Relaxed structures: amorphous Hf53Sr47 oxide

A learned potential made each cell by melting and quenching, and DFT then relaxed it at 0 K.

A cell of the glass, with its volume free (Hf21O61Sr19), relaxed in r2SCAN+rVV10:
101
Lattice="11.6476 0 0 0 11.6476 0 0 0 11.6476" pbc="T T T"
Hf 9.787 1.128 0.078
O 1.568 4.207 0.28
Sr 3.931 8.97 0.535
O 2.665 1.139 0.688
Sr 8.51 7.731 0.743
O 11.532 1.914 0.96
O 2.257 7.072 1.122
O 5.315 11.19 1.139
O 8.83 2.742 1.264
O 7.706 5.383 1.351
Hf 1.592 2.709 1.605
O 4.883 2.334 1.744
Sr 11.592 5.753 1.651
O 9.352 0.136 1.842
Sr 0.428 9.82 1.766
Sr 7.062 1.248 2.001
Hf 3.85 0.393 2.267
O 9.783 9.029 2.505
O 2.811 10.353 2.582
O 2.899 4.239 2.732
O 9.475 6.34 3.007
Sr 10.285 2.198 3.126
O 0.517 3.576 3.142
Hf 4.857 3.853 3.063
O 5.569 5.711 3.118
O 2.403 1.605 3.267
O 0.474 7.752 3.306
Hf 7.705 5.256 3.363
Hf 9.277 10.667 3.475
O 6.835 3.335 3.587
O 7.244 10.337 3.567
Sr 2.613 6.585 3.685
O 11.108 11.445 3.883
O 4.93 0.365 3.965
Hf 10.353 7.729 4.064
Sr 5.902 8.423 4.265
O 8.349 0.903 4.556
Hf 2.079 3.293 4.571
O 9.064 4.173 4.616
Sr 1.703 11.393 4.823
O 4.168 3.525 4.935
O 7.236 6.528 4.968
Hf 6.468 11.549 5.013
O 9.582 9.35 5.239
O 1.628 5.055 5.328
Hf 7.802 2.802 5.459
O 4.184 7.162 5.483
O 0.815 2.079 5.701
O 10.815 7.055 5.943
Sr 10.324 0.553 6.176
O 5.98 10.079 6.183
O 6.296 1.528 6.251
Sr 11.117 4.152 6.326
Hf 5.535 5.975 6.28
O 6.612 4.148 6.436
O 0.332 10.354 6.596
O 3.326 1.569 6.659
O 9.108 2.575 6.874
Hf 4.86 2.945 6.942
Sr 8.635 5.883 7.009
Hf 10.69 8.842 6.978
O 4.348 4.871 7.525
Sr 2.189 5.964 7.539
O 6.46 6.956 7.668
Hf 1.683 1.861 7.812
O 1.394 3.773 7.91
O 9.731 10.489 7.943
Sr 4.555 11.41 7.934
Sr 7.519 9.194 8.04
O 11.43 1.264 8.206
O 9.525 7.765 8.313
O 10.426 5.092 8.451
O 5.204 2.115 8.654
O 0.346 8.864 8.723
O 1.918 11.355 8.658
Hf 11.499 11.02 8.817
Sr 7.695 1.835 8.94
O 6.633 11.099 9.028
O 2.305 1.992 9.789
Hf 10.279 6.472 9.828
Sr 6.032 6.066 9.927
O 0.949 6.194 9.949
Sr 0.076 3.513 10.022
O 3.111 7.586 10.206
O 9.51 2.58 10.395
O 6.923 3.757 10.409
O 8.375 6.263 10.405
Hf 1.145 8.246 10.387
O 4.26 11.169 10.391
Hf 2.414 0.12 10.603
O 11.095 11.491 10.709
Sr 4.638 2.775 10.892
Hf 6.295 10.845 10.96
O 4.355 5.072 11.236
O 6.522 8.909 11.238
O 7.786 0.488 11.322
Hf 2.613 5.834 11.29
O 1.786 9.925 11.34
O 10.383 5.071 11.399
O 11.037 7.903 11.357
Hf 8.512 4.199 11.506

A cell of the glass, with its volume free (Hf21O61Sr19), relaxed in r2SCAN+rVV10:
101
Lattice="11.3966 0 0 0 11.3966 0 0 0 11.3966" pbc="T T T"
Sr 9.119 4.804 0.001
Hf 0.49 7.165 0.17
O 7.972 9.702 0.538
Hf 2.081 4.37 0.651
Hf 8.908 1.573 0.886
Sr 7.502 7.426 0.852
O 6.804 4.762 0.952
O 2.565 8.48 1.025
Sr 5.417 2.21 1.253
O 0.363 5.561 1.323
O 11.193 8.825 1.329
O 9.947 11.372 1.391
O 3.162 0.949 1.5
O 5.223 7.355 1.585
Hf 3.589 10.396 1.578
O 5.596 10.819 1.553
O 9.993 3.085 1.718
O 3.505 5.367 1.967
O 7.598 1.599 2.288
O 1.446 3.591 2.494
O 9.132 5.571 2.503
Hf 3.473 7.438 2.48
Sr 0.705 1.317 2.697
O 1.749 10.545 2.804
Hf 10.987 4.494 2.856
Sr 7.752 10.584 2.893
Sr 6.083 5.606 3.074
O 7.571 8.05 3.197
Hf 0.563 9.012 3.199
O 4.039 9.241 3.331
O 1.609 7.403 3.472
Sr 8.133 3.283 3.855
O 5.579 3.395 3.904
Sr 3.218 4.253 4.035
Hf 8.982 6.875 3.981
O 10.102 8.577 4.162
O 10.726 3.164 4.34
O 10.809 5.801 4.541
O 4.234 6.5 4.916
Sr 2.851 10.812 5.003
O 7.624 6.044 5.092
Sr 5.957 8.425 5.07
O 1.078 1.166 5.237
O 0.716 9.583 5.195
O 8.843 10.968 5.164
O 7.217 1.511 5.338
O 3.636 1.82 5.44
Hf 5.484 2.453 5.688
Sr 1.156 7.187 5.897
Sr 9.992 1.506 5.952
O 1.74 4.375 5.959
Hf 10.15 9.65 5.965
Hf 10.819 4.437 6.119
O 5.496 10.662 6.073
O 9.02 3.764 6.301
Hf 1.913 2.426 6.461
O 5.1 4.173 6.719
Hf 7.318 11.311 6.667
O 8.052 9.261 6.784
Hf 4.363 6.184 6.991
O 10.824 11.086 7.251
O 0.145 2.913 7.383
Sr 7.471 5.102 7.378
O 10.911 8.436 7.42
O 10.889 5.868 7.488
O 5.865 7.411 7.452
O 5.862 1.748 7.623
O 2.77 7.126 7.591
O 8.481 1.083 7.967
O 2.946 2.272 8.236
Sr 4.375 11.318 8.189
O 2.201 10.385 8.467
Hf 7.339 8.562 8.61
Hf 0.316 9.993 8.656
Sr 1.543 4.92 8.845
O 4.141 5.228 8.831
O 6.633 10.595 8.829
Hf 4.67 3.269 8.931
O 8.276 6.749 8.888
Hf 10.225 7.209 9.005
Sr 10.748 1.838 9.312
O 6.613 3.709 9.293
Hf 7.222 1.756 9.377
O 9.252 9.192 9.383
Sr 3.17 8.316 9.825
O 0.589 8.327 9.853
O 5.163 1.494 10.059
O 11.096 5.793 10.119
O 6.151 8.429 10.295
O 11.152 11.035 10.283
O 8.876 2.592 10.456
Sr 2.61 1.231 10.586
O 1.048 3.121 10.841
O 2.239 6.127 10.942
O 4.066 10.356 10.899
O 3.753 3.572 10.961
Hf 6.175 10.408 11.027
O 7.397 0.683 11.109
Sr 4.998 5.699 11.142
O 9.791 7.531 11.223
Hf 9.892 9.697 11.357

A cell of the glass, with its volume free (Hf21O61Sr19), relaxed in r2SCAN+rVV10:
101
Lattice="11.6225 0 0 0 11.6225 0 0 0 11.6225" pbc="T T T"
O 3.906 2.226 0.003
Sr 3.381 7.714 0.149
Hf 4.249 4.391 0.238
O 2.592 5.244 0.79
O 6.272 0.151 0.889
O 10.137 5.302 0.981
Hf 9.847 7.301 0.964
O 8.645 2.582 1.19
Sr 6.912 9.105 1.202
Hf 6.717 2.159 1.33
O 0.379 3.087 1.468
O 5.702 3.808 1.528
Sr 9.998 -0.001 1.568
Sr 3.648 0.322 1.795
O 4.992 7.927 2.07
O 2.244 8.606 2.068
O 10.766 8.821 2.097
Hf 10.239 3.592 2.207
O 8.383 7.424 2.423
O 1.015 11.413 2.356
Sr 6.418 5.851 2.651
O 8.423 10.229 2.699
Sr 2.021 4.499 2.984
Hf 0.797 9.6 3.027
O 6.69 1.608 3.26
O 9.986 1.793 3.366
O 3.184 2.098 3.351
O 8.608 4.257 3.511
Hf 3.701 8.272 3.513
Hf 9.34 8.725 3.744
O 4.314 10.312 3.653
O 11.324 4.189 3.906
Sr 0.784 1.567 3.977
O 4.748 4.566 4.002
Sr 6.698 10.908 4.15
O 2.617 6.534 4.199
Hf 8.276 2.234 4.426
O 10.323 6.977 4.43
O 11.013 9.697 4.565
O 2.142 9.304 4.65
Hf 4.479 2.657 4.766
Hf 9.822 5.149 4.946
O 5.006 7.432 4.88
O 8.159 9.16 5.264
Hf 3.35 10.89 5.432
O 8.318 0.58 5.507
O 4.789 0.717 5.543
O 6.478 2.888 5.49
Hf 4.047 5.736 5.506
Sr 0.764 7.425 5.71
O 1.814 0.367 5.808
O 3.25 3.715 5.925
O 8.974 3.333 6.016
O 8.281 5.865 6.226
Sr 6.692 7.811 6.533
Sr 9.8 10.552 6.488
O 10.927 5.256 6.694
O 5.643 5.454 6.839
Hf 7.11 4.106 6.908
O 2.753 6.415 7.018
Sr 6.688 0.811 7.236
O 3.854 9.986 7.16
Sr 10.731 2.776 7.552
O 1.122 8.842 7.82
O 11.031 0.476 8.024
Hf 9.464 5.992 7.965
O 7.03 9.903 8.077
O 6.048 2.979 8.243
Sr 2.314 4.186 8.154
Hf 2.882 7.959 8.299
Sr 1.77 11.33 8.279
O 4.944 7.826 8.534
O 8.523 4.381 8.582
O 7.95 7.224 8.582
O 9.932 9.429 8.867
Hf 5.066 9.838 8.921
O 2.889 1.826 8.952
O 10.808 6.77 9.12
O 8.402 0.846 9.2
O 5.364 0.264 9.318
Sr 6.022 5.834 9.416
O 0.263 3.58 9.487
Hf 8.132 8.921 9.616
Hf 4.662 2.239 9.672
Hf 0.132 8.482 9.662
Hf 10.236 11.441 9.738
O 4.152 4.244 9.834
O 1.925 7.114 9.778
O 3.299 9.529 9.787
O 0.349 10.449 10.208
Sr 9.047 2.968 10.484
O 6.306 9.646 10.544
Hf 7.006 0.115 10.583
O 6.644 2.149 10.859
Sr 0.514 5.406 11.037
O 8.691 10.594 11.006
O 10.594 1.188 11.086
Sr 1.216 1.99 11.06
O 8.458 7.796 11.278
O 11.485 7.713 11.488
O 5.279 6.044 11.618

A cell of the glass, with its volume free (Hf21O61Sr19), relaxed in r2SCAN+rVV10:
101
Lattice="11.6646 0 0 0 11.6646 0 0 0 11.6646" pbc="T T T"
O 10.056 6.843 0.106
O 4.132 8.185 0.221
Hf 8.019 7.103 0.43
O 11.378 4.016 0.523
O 0.756 1.277 0.759
Sr 5.112 0.873 0.985
Sr 1.995 9.086 1.043
O 8.094 3.221 1.064
O 6.341 6.213 1.157
Hf 0.025 5.989 1.342
O 11.655 10.597 1.414
O 9.809 1.375 1.578
Sr 2.106 3.047 1.846
Hf 4.896 7.558 1.909
O 3.838 10.794 2.017
Sr 8.592 10.201 2.138
O 1.757 5.352 2.218
O 8.599 7.795 2.244
Hf 9.881 3.348 2.321
O 4.641 2.906 2.43
O 10.04 5.352 2.448
Hf 11.458 0.619 2.589
O 6.605 11.503 2.702
O 11.635 7.436 2.755
O 3.046 7.822 2.837
Sr 6.685 4.519 3.021
O 5.845 8.826 3.081
O 11.522 2.59 3.158
O 4.83 6.046 3.43
Hf 5.023 10.629 3.524
O 9.798 0.021 3.699
O 2.379 1.54 3.69
Hf 9.8 7.087 3.659
Hf 2.896 5.931 3.762
O 8.773 3.352 4.029
O 0.59 11.054 4.059
Hf 4.186 2.593 4.345
O 8.125 6.104 4.447
Sr 1.306 8.782 4.375
Sr 7.581 1.224 4.548
O 5.069 0.755 4.601
O 9.935 8.906 4.563
O 2.893 4.157 4.729
O 5.909 3.341 5.063
Sr 6.538 7.745 5.134
Hf 1.871 0.489 5.221
O 3.175 10.59 5.172
Hf 10.568 10.739 5.331
O 10.616 5.906 5.397
O 2.265 6.859 5.477
Hf 9.059 4.664 5.668
O 5.954 10.197 5.777
O 3.27 1.595 6.332
O 8.952 11.497 6.278
O 0.218 0.53 6.406
O 0.076 9.446 6.445
Sr 0.828 4.314 6.504
Hf 4.55 11.568 6.496
O 8.061 8.679 6.843
O 10.129 3.478 6.862
O 5.247 6.847 7.027
Sr 10.243 7.746 7.014
Sr 5.566 4.344 7.16
Hf 3.308 6.937 7.199
Hf 7.448 10.501 7.217
O 8.02 5.316 7.263
O 6.197 0.683 7.405
O 2.98 5.131 7.809
Sr 10.261 1.379 7.999
O 3.533 11.048 8.069
Sr 1.343 10.26 8.257
Sr 7.123 7.298 8.565
O 2.778 8.092 8.655
O 8.28 11.636 8.847
O 11.35 6.664 8.934
Sr 3.166 1.848 9.02
O 6.567 9.697 8.958
O 5.424 2.995 9.131
O 0.34 3.711 9.063
Sr 9.571 4.6 9.196
Hf 6.44 1.27 9.363
O 9.365 8.748 9.582
O 1.004 0.756 9.776
Sr 1.927 5.578 9.929
O 7.93 2.643 9.976
Sr 4.397 9.707 9.96
O 4.794 0.557 10.243
Hf 8.117 10.177 10.299
O 7.769 5.936 10.42
Hf 11.072 7.895 10.402
O 10.406 1.631 10.509
O 0.428 9.684 10.455
Hf 0.547 2.701 10.757
O 2.428 3.313 10.992
Sr 6.351 4.223 11.137
O 7.14 0.349 11.243
Hf 11.495 11.473 11.26
O 9.51 11.05 11.46
Hf 8.7 1.578 11.559
O 0.948 7.091 11.564
O 7.336 8.894 11.662
